Relaxed point defects in Y3AlO6 (Cmc21)

Each is one defect in a periodic cell, named by the atoms that it adds and removes. Nearby atoms may have rearranged, and its site needn't be the most stable one. Unless it was free, the lattice is the bulk crystal's, which may come from another functional.

One interstitial H atom (Al8HO48Y24, charge +1), loosely relaxed in r2SCAN:
81
Lattice="-8.817 0 5.3544 -8.817 0 -5.3544 0 -11.05 0" pbc="T T T"
O -8.819 -10.614 -4.922
O -8.811 -2.402 -4.612
O -10.228 -5.353 -4.413
O -7.394 -5.356 -4.412
H -8.811 -0.026 -3.867
Y -8.815 -6.644 -3.198
Y -11.521 -4.354 -2.961
Y -6.098 -4.354 -2.961
Y -10.619 -9.773 -2.945
Y -7.003 -9.773 -2.943
Al -8.809 -2.184 -2.867
O -8.806 -0.404 -2.643
O -13.247 -6.006 -2.08
O -4.378 -6.005 -2.08
O -8.811 -8.679 -1.888
O -11.912 -8.383 -1.859
O -5.711 -8.381 -1.858
O -10.149 -2.837 -1.921
O -7.471 -2.84 -1.92
O -13.211 -3.161 -1.834
O -4.411 -3.16 -1.833
O -10.232 -5.682 -1.731
O -7.391 -5.683 -1.732
O -14.614 -0.175 -1.74
O -3.008 -0.175 -1.74
O -11.796 -0.145 -1.72
O -5.825 -0.144 -1.719
Y -13.237 -9.904 -0.5
Y -4.385 -9.902 -0.5
Y -8.812 -4.379 -0.518
Y -14.914 -6.688 -0.283
Y -11.523 -6.693 -0.275
Y -6.102 -6.694 -0.272
Y -2.71 -6.686 -0.28
Y -15.882 -1.232 -0.337
Y -10.563 -1.204 -0.259
Y -7.061 -1.204 -0.26
Y -1.74 -1.232 -0.336
Al -8.813 -8.93 -0.137
Al -13.216 -3.4 -0.086
Al -4.406 -3.399 -0.086
O -8.814 -10.638 0.353
O -13.217 -5.041 0.596
O -4.405 -5.04 0.597
O -16.286 -8.173 0.776
O -10.158 -8.197 0.765
O -7.468 -8.198 0.765
O -1.34 -8.171 0.776
O -14.567 -2.651 0.784
O -11.878 -2.647 0.801
O -5.745 -2.647 0.801
O -3.056 -2.65 0.786
O -8.811 -2.381 0.796
O -14.664 -10.887 0.94
O -2.963 -10.888 0.941
O -13.226 -7.89 0.857
O -4.399 -7.89 0.857
O -10.222 -5.365 0.943
O -7.402 -5.365 0.942
O -11.831 -10.896 0.955
O -5.794 -10.896 0.954
Y -8.811 -6.687 2.147
Y -13.252 -1.148 2.162
Y -4.373 -1.148 2.164
Y -10.531 -9.882 2.387
Y -7.093 -9.883 2.388
Y -11.523 -4.372 2.395
Y -6.1 -4.374 2.395
Al -8.811 -2.159 2.547
Al -13.182 -7.647 2.602
Al -4.442 -7.648 2.602
O -8.809 -0.489 3.151
O -10.159 -2.902 3.431
O -7.463 -2.903 3.431
O -8.813 -8.712 3.493
O -11.848 -8.417 3.475
O -5.775 -8.419 3.475
O -10.226 -5.717 3.615
O -7.399 -5.718 3.616
Y -8.812 -4.407 4.807
Al -8.813 -8.883 5.236

One interstitial H atom (Al8HO48Y24, charge -1), loosely relaxed in r2SCAN:
81
Lattice="-8.817 0 5.3544 -8.817 0 -5.3544 0 -11.05 0" pbc="T T T"
O -8.871 -10.549 -4.775
O -8.932 -2.444 -4.581
O -10.229 -5.378 -4.437
O -7.396 -5.363 -4.427
H -7.347 -1.108 -3.479
Y -8.808 -6.693 -3.209
Y -7.146 -10.006 -2.991
Y -10.525 -9.886 -2.964
Y -11.448 -4.28 -3.001
Y -6.111 -4.347 -2.973
Al -8.661 -2.015 -2.838
O -13.24 -6.021 -2.107
O -4.426 -6.036 -2.117
O -10.075 -2.857 -1.964
O -8.956 -0.44 -1.956
O -11.864 -8.395 -1.919
O -5.767 -8.444 -1.909
O -13.189 -3.181 -1.87
O -4.408 -3.174 -1.862
O -8.811 -8.691 -1.845
O -10.222 -5.676 -1.761
O -7.407 -5.698 -1.755
O -7.444 -2.909 -1.833
O -11.839 -0.171 -1.753
O -3.003 -0.167 -1.759
O -14.659 -0.182 -1.722
O -5.795 -0.178 -1.698
Y -8.808 -4.348 -0.559
Y -13.203 -9.892 -0.548
Y -4.409 -9.901 -0.532
Y -14.932 -6.718 -0.298
Y -11.52 -6.679 -0.315
Y -6.115 -6.707 -0.317
Y -2.721 -6.697 -0.306
Y -10.5 -1.182 -0.33
Y -7.119 -1.17 -0.265
Y -1.715 -1.181 -0.305
Y -15.935 -1.182 -0.191
Al -8.803 -8.904 -0.093
Al -13.194 -3.398 -0.119
Al -4.428 -3.38 -0.109
O -4.415 -5.03 0.549
O -8.786 -10.529 0.637
O -13.204 -5.041 0.559
O -16.298 -8.173 0.771
O -1.367 -8.152 0.777
O -10.164 -8.149 0.764
O -7.463 -8.141 0.786
O -13.212 -7.864 0.812
O -4.415 -7.873 0.818
O -14.537 -2.663 0.754
O -11.857 -2.647 0.761
O -5.766 -2.634 0.789
O -3.09 -2.621 0.76
O -8.813 -2.345 0.842
O -11.773 -10.887 0.915
O -3.006 -10.881 0.934
O -14.531 -10.773 0.914
O -10.222 -5.348 0.92
O -7.397 -5.347 0.921
O -5.821 -10.871 0.954
Y -8.817 -6.665 2.13
Y -13.236 -1.128 2.126
Y -4.426 -1.143 2.157
Y -10.513 -9.887 2.37
Y -7.128 -9.896 2.409
Y -11.525 -4.353 2.364
Y -6.093 -4.367 2.381
Al -13.242 -7.69 2.568
Al -4.409 -7.661 2.568
Al -8.808 -2.146 2.595
O -8.834 -0.502 3.274
O -11.88 -8.421 3.444
O -5.749 -8.424 3.445
O -10.172 -2.905 3.437
O -8.825 -8.693 3.507
O -7.463 -2.909 3.462
O -10.242 -5.703 3.595
O -7.398 -5.715 3.598
Y -8.821 -4.386 4.814
Al -8.839 -8.903 5.258

One interstitial H atom (Al16HO96Y48, atomic moments summing to 0.7 μB), relaxed in r2SCAN:
161
Lattice="8.817 0 10.7089 -8.817 0 10.7089 8.817 -11.05 0" pbc="T T T"
O 8.818 -10.551 0.585
O 4.414 -5.029 0.574
H 1.752 -1.216 2.102
Y 7.111 -9.88 2.389
Y 2.713 -4.359 2.382
Al 4.405 -7.673 2.579
Al 0.002 -2.137 2.573
O 4.404 -6.023 3.248
O -0.06 -0.497 3.295
O 8.821 -8.694 3.503
O 5.753 -8.42 3.459
O 4.404 -3.162 3.501
O 1.337 -2.907 3.477
O 7.401 -5.7 3.61
O 2.997 -0.17 3.623
Y 4.4 -9.909 4.824
Y -0.01 -4.386 4.822
Y 2.704 -6.696 5.061
Y 6.104 -6.696 5.059
Y -1.707 -1.173 5.055
Y 1.692 -1.167 5.078
Al 8.82 -8.903 5.257
Al 4.402 -3.374 5.255
O 8.822 -10.547 5.94
O 4.403 -5.023 5.925
O 7.469 -8.154 6.131
O 10.168 -8.153 6.136
O 3.054 -2.626 6.136
O 5.752 -2.628 6.132
O 4.406 -7.882 6.178
O -0.004 -2.358 6.184
O 5.82 -10.875 6.285
O 11.809 -10.872 6.289
O 1.411 -5.35 6.287
O 7.399 -5.35 6.285
Y -0.002 -6.668 7.499
Y 8.814 -6.664 7.499
Y -4.409 -1.142 7.5
Y 4.406 -1.14 7.499
Y 1.698 -9.883 7.744
Y 7.122 -9.883 7.731
Y 10.516 -9.876 7.742
Y -2.711 -4.356 7.736
Y 2.707 -4.355 7.737
Y 6.105 -4.353 7.734
Al 4.409 -7.67 7.93
Al -0.002 -2.15 7.936
O 4.408 -6.023 8.602
O 0.002 -0.502 8.608
O 3.063 -8.421 8.81
O 5.761 -8.418 8.804
O 11.877 -8.42 8.813
O -1.35 -2.898 8.814
O 1.348 -2.897 8.812
O 7.463 -2.895 8.807
O -0.002 -8.693 8.862
O 8.816 -8.691 8.858
O -4.405 -3.169 8.854
O 4.405 -3.165 8.857
O -1.416 -5.701 8.965
O 1.414 -5.702 8.964
O 7.399 -5.697 8.963
O 10.23 -5.701 8.964
O -5.823 -0.178 8.971
O -2.988 -0.176 8.96
O 2.993 -0.174 8.966
O 5.819 -0.174 8.963
Y 4.425 -9.903 10.165
Y 13.225 -9.909 10.179
Y 0 -4.386 10.177
Y 8.813 -4.385 10.175
Y -2.71 -6.697 10.416
Y 2.71 -6.699 10.414
Y 6.106 -6.695 10.414
Y 11.525 -6.696 10.414
Y -7.119 -1.169 10.433
Y -1.692 -1.17 10.413
Y 1.698 -1.172 10.415
Y 7.11 -1.175 10.414
Al -0.004 -8.904 10.615
Al 8.816 -8.903 10.611
Al -4.396 -3.383 10.605
Al 4.401 -3.379 10.609
O 8.82 -10.551 11.283
O 4.405 -5.027 11.28
O -1.352 -8.156 11.492
O 1.347 -8.157 11.49
O 7.466 -8.157 11.488
O 10.165 -8.155 11.488
O 4.411 -7.882 11.533
O 13.223 -7.885 11.536
O -5.747 -2.639 11.476
O -3.055 -2.629 11.489
O 3.052 -2.633 11.489
O 5.747 -2.629 11.488
O 0 -2.361 11.536
O 8.778 -2.383 11.526
O 5.834 -10.879 11.64
O 11.809 -10.876 11.642
O 14.638 -10.877 11.644
O 3.031 -10.839 11.633
O -1.415 -5.351 11.643
O 1.414 -5.354 11.642
O 7.4 -5.354 11.641
O 10.233 -5.349 11.642
Y -0.001 -6.668 12.855
Y 8.816 -6.667 12.852
Y -4.397 -1.139 12.85
Y 4.402 -1.142 12.854
Y 1.698 -9.878 13.085
Y 7.12 -9.879 13.093
Y 10.513 -9.879 13.092
Y -2.709 -4.354 13.093
Y 2.71 -4.357 13.092
Y 6.109 -4.35 13.09
Al 4.408 -7.674 13.286
Al -0.001 -2.149 13.289
O 4.407 -6.027 13.96
O -0.003 -0.5 13.961
O 8.815 -8.691 14.215
O 3.06 -8.422 14.165
O 5.756 -8.422 14.166
O 11.872 -8.419 14.166
O 4.406 -3.167 14.213
O -1.352 -2.895 14.167
O 1.347 -2.897 14.167
O 7.468 -2.901 14.163
O 1.413 -5.701 14.319
O 7.4 -5.703 14.317
O 10.23 -5.698 14.317
O -2.996 -0.174 14.319
O 2.986 -0.174 14.32
O 5.807 -0.174 14.32
Y 4.412 -9.904 15.536
Y -0.001 -4.384 15.531
Y 2.709 -6.696 15.769
Y 6.105 -6.696 15.766
Y -1.7 -1.171 15.771
Y 1.695 -1.172 15.771
Al 8.816 -8.904 15.968
Al 4.404 -3.38 15.965
O 8.814 -10.553 16.64
O 4.405 -5.028 16.637
O 7.465 -8.157 16.844
O 10.164 -8.156 16.846
O 3.056 -2.631 16.844
O 5.754 -2.634 16.842
O 4.409 -7.885 16.891
O -0.002 -2.358 16.893
O 5.823 -10.875 16.997
O 11.806 -10.878 17
O 7.398 -5.354 16.996
O 1.413 -5.35 16.996
Y 7.118 -9.88 18.449
Y 2.706 -4.353 18.449
Al 4.41 -7.672 18.644
Al 0 -2.145 18.646
O 4.408 -6.024 19.315
O -0.003 -0.498 19.321
O 5.758 -8.421 19.522
O 1.347 -2.893 19.527
